Relaxed structures: Pnma TiSi(001) on P63/mmc LiO(10-10)

2 cells of TiSi(001) on 2 of LiO(10-10), with [100] along [1-210]; the film is strained by +4.2% and −4.6% in the plane and +0.1% along its normal. The learned potential PET-MAD placed the film on the substrate, for up to three pairs of terminations. DFT then relaxed up to 6 Å on each side of the interface, with the rest of the substrate held and the rest of the film rigid, and the same atoms of each slab alone.

The interface (48 Li, 48 O, 20 Si and 20 Ti atoms), relaxed in r2SCAN+rVV10:
136
Lattice="6.2009 0 0 0 7.5624 0 0 0 43.2" pbc="T T F"
Li 1.56 5.667 6.99
Li 4.661 5.667 6.99
O 0.01 4.896 7.711
O 3.11 4.896 7.711
O 0.01 6.44 7.705
O 3.111 6.44 7.705
Li 1.549 0.038 8.677
Li 4.649 0.038 8.677
Li 1.544 3.739 8.683
Li 4.645 3.739 8.683
O 0.001 1.125 9.426
O 3.101 1.125 9.426
O 0 2.65 9.425
O 3.1 2.65 9.425
Li 0.003 5.669 9.495
Li 3.103 5.669 9.495
Li 1.551 1.89 10.324
Li 4.652 1.89 10.324
O 1.553 4.907 10.368
O 4.653 4.907 10.368
O 1.552 6.433 10.365
O 4.653 6.433 10.365
Li 0.001 0.026 11.249
Li 3.101 0.026 11.249
Li 3.098 3.757 11.254
Li 6.198 3.757 11.254
O 1.55 1.121 12.138
O 4.651 1.121 12.138
O 1.55 2.66 12.138
O 4.651 2.66 12.138
Li 1.55 5.672 12.138
Li 4.651 5.672 12.138
Li 0 1.891 13.033
Li 3.1 1.891 13.033
O 0 4.902 13.033
O 3.1 4.902 13.033
O 0 6.441 13.033
O 3.1 6.441 13.033
Li 1.55 0 13.928
Li 4.651 0 13.928
Li 1.55 3.781 13.928
Li 4.651 3.781 13.928
O 0 1.121 14.823
O 3.1 1.121 14.823
O 0 2.66 14.823
O 3.1 2.66 14.823
Li 0 5.672 14.823
Li 3.1 5.672 14.823
Li 1.55 1.891 15.718
Li 4.651 1.891 15.718
O 1.55 4.902 15.718
O 4.651 4.902 15.718
O 1.55 6.441 15.718
O 4.651 6.441 15.718
Li 0 0 16.613
Li 3.1 0 16.613
Li 0 3.781 16.613
Li 3.1 3.781 16.613
O 1.55 1.121 17.508
O 4.651 1.121 17.508
O 1.55 2.66 17.508
O 4.651 2.66 17.508
Li 1.55 5.672 17.508
Li 4.651 5.672 17.508
Li 3.108 1.891 18.423
Li 6.195 1.891 18.391
O 0.008 4.908 18.388
O 3.092 4.907 18.382
O 0.008 6.436 18.388
O 3.092 6.437 18.382
Li 1.545 3.801 19.308
Li 4.655 3.814 19.287
Li 1.545 7.543 19.308
Li 4.655 7.53 19.287
Li 3.085 5.672 20.148
O 6.178 1.123 20.184
O 6.178 2.659 20.184
Li 0.013 5.672 20.171
O 3.135 1.123 20.25
O 3.135 2.659 20.25
Li 1.526 1.891 21.025
Li 4.687 1.891 21.022
O 4.649 4.916 21.004
O 4.649 6.428 21.004
O 1.55 4.914 21.117
O 1.55 6.43 21.117
Li 6.186 3.971 21.97
Li 3.126 4.083 21.983
Li 3.126 7.261 21.983
Li 6.185 7.371 21.972
O 1.471 1.127 22.767
O 1.471 2.653 22.768
Li 3.196 1.89 23.09
O 4.618 0.498 23.284
O 4.618 3.281 23.284
Li 6.106 1.89 23.543
Ti 4.269 0.131 24.995
Ti 4.269 3.649 24.994
Si 2.698 5.671 25.157
Si 2.467 1.89 25.474
Si 5.616 5.671 26.119
Si 5.808 1.889 26.234
Ti 1.317 3.916 26.368
Ti 1.317 7.425 26.368
Si 5.184 3.789 27.653
Ti 3.406 5.67 27.703
Si 5.184 7.552 27.653
Ti 3.477 1.889 27.762
Si 2.062 0.001 28.809
Ti 0.315 1.889 28.825
Si 2.062 3.777 28.809
Ti 0.303 5.67 28.798
Ti 4.387 0 30.145
Ti 4.387 3.777 30.145
Si 2.619 1.889 30.216
Si 2.619 5.67 30.216
Si 5.72 1.888 31.303
Si 5.72 5.67 31.303
Ti 1.269 0.003 31.356
Ti 1.269 3.785 31.356
Si 5.172 0 32.689
Ti 3.424 1.891 32.665
Si 5.172 3.781 32.689
Ti 3.424 5.672 32.665
Si 2.087 0.001 33.793
Ti 0.338 1.89 33.804
Si 2.087 3.782 33.793
Ti 0.338 5.671 33.804
Ti 4.401 0.002 35.12
Ti 4.401 3.783 35.12
Si 2.655 1.894 35.326
Si 2.655 5.676 35.326
Ti 1.101 0.004 36.181
Ti 1.101 3.786 36.181
Si 5.671 1.895 36.27
Si 5.671 5.676 36.27

The strained slab of Pnma TiSi(001) alone (20 Si and 20 Ti atoms), relaxed in r2SCAN+rVV10:
40
Lattice="6.2009 0 0 0 7.5624 0 0 0 25.6" pbc="T T F"
Si 2.556 1.887 7.247
Si 2.554 5.668 7.247
Ti 4.176 3.778 7.328
Ti 4.176 7.558 7.328
Si 5.697 1.887 8.199
Si 5.699 5.668 8.197
Ti 1.302 3.776 8.436
Ti 1.303 7.56 8.436
Ti 3.419 1.885 9.735
Si 5.171 3.777 9.736
Ti 3.42 5.669 9.734
Si 5.173 7.558 9.737
Ti 0.308 5.667 10.85
Ti 0.308 1.887 10.85
Si 2.056 3.777 10.859
Si 2.054 7.558 10.86
Ti 4.374 3.777 12.2
Ti 4.374 7.558 12.2
Si 2.612 1.886 12.256
Si 2.612 5.667 12.256
Si 5.714 1.886 13.343
Si 5.714 5.667 13.343
Ti 1.263 0.001 13.396
Ti 1.263 3.782 13.396
Ti 3.418 1.888 14.705
Si 5.166 3.778 14.728
Ti 3.418 5.669 14.705
Si 5.166 7.56 14.728
Ti 0.332 1.887 15.844
Si 2.08 3.78 15.833
Ti 0.332 5.668 15.844
Si 2.08 7.561 15.833
Ti 4.394 -0.001 17.16
Ti 4.394 3.781 17.16
Si 2.649 1.892 17.366
Si 2.649 5.673 17.366
Ti 1.095 0.002 18.221
Ti 1.095 3.783 18.221
Si 5.665 1.892 18.31
Si 5.665 5.673 18.31
